Relaxed structures: P4/nmm LaCuOS(001) on Fd-3m Ge(100)

1 cell of LaCuOS(001) on 1 of Ge(100), with [100] along [011]; the film is strained by +0.9% and +0.9% in the plane and −1.0% along its normal. The learned potential PET-MAD placed the film on the substrate, for up to three pairs of terminations. DFT then relaxed up to 6 Å on each side of the interface, with the rest of the substrate held and the rest of the film rigid, and the same atoms of each slab alone.

The interface (6 Cu, 16 Ge, 2 H, 6 La, 6 O and 6 S atoms), relaxed in r2SCAN+rVV10:
42
Lattice="4.0008 0 0 0 4.0008 0 0 0 61.44" pbc="T T F"
H 1.194 2.016 6.766
H 2.812 2.007 6.771
Ge 0.005 2.009 7.71
Ge 0.003 0.008 9.087
Ge 2.004 0.005 10.496
Ge 2.001 2.005 11.917
Ge 0 2 13.334
Ge 0 0 14.748
Ge 2 0 16.163
Ge 2 2 17.578
Ge 0 2 18.992
Ge 0 0 20.407
Ge 2 0 21.821
Ge 2 2 23.235
Ge 0 2 24.66
Ge 0 0 26.079
Ge 2.001 4 27.506
Ge 1.994 2 28.923
Cu 3.995 1.998 30.307
S 3.992 3.999 31.313
La 1.993 1.999 32.953
O 3.994 1.999 34.202
O 1.993 3.999 34.219
La 3.994 3.999 35.459
S 1.994 1.999 37.089
Cu 3.994 1.999 38.415
Cu 1.994 3.999 38.415
S 3.994 4 39.741
La 1.994 1.998 41.352
O 3.993 2 42.604
O 1.994 3.998 42.602
La 3.994 4 43.854
S 1.994 1.999 45.465
Cu 3.994 1.999 46.791
Cu 1.994 3.999 46.791
S 3.994 4 48.117
La 1.995 2 49.699
O 3.995 2.001 50.942
O 1.994 0.001 50.961
La 3.993 3.999 52.183
S 2.002 2.001 53.933
Cu 1.984 0.001 54.692

The strained slab of P4/nmm LaCuOS(001) alone (6 Cu, 6 La, 6 O and 6 S atoms), relaxed in r2SCAN+rVV10:
24
Lattice="4.0008 0 0 0 4.0008 0 0 0 38.4" pbc="T T F"
Cu 3.994 1.997 7.076
S 3.997 3.997 7.82
La 1.996 1.998 9.581
O 3.997 1.999 10.822
O 1.997 3.999 10.84
La 3.997 3.998 12.08
S 1.996 2 13.689
Cu 3.996 2.001 15.015
Cu 1.995 4 15.015
S 3.996 0 16.341
La 1.995 2 17.952
O 3.995 2.001 19.203
O 1.996 4 19.202
La 3.996 0.001 20.453
S 1.996 2 22.064
Cu 3.996 2.001 23.39
Cu 1.995 4 23.391
S 3.996 0 24.716
La 1.996 2.002 26.298
O 3.997 2.002 27.541
O 1.996 0.003 27.56
La 3.995 4 28.783
S 2.004 2.002 30.533
Cu 1.986 0.003 31.292
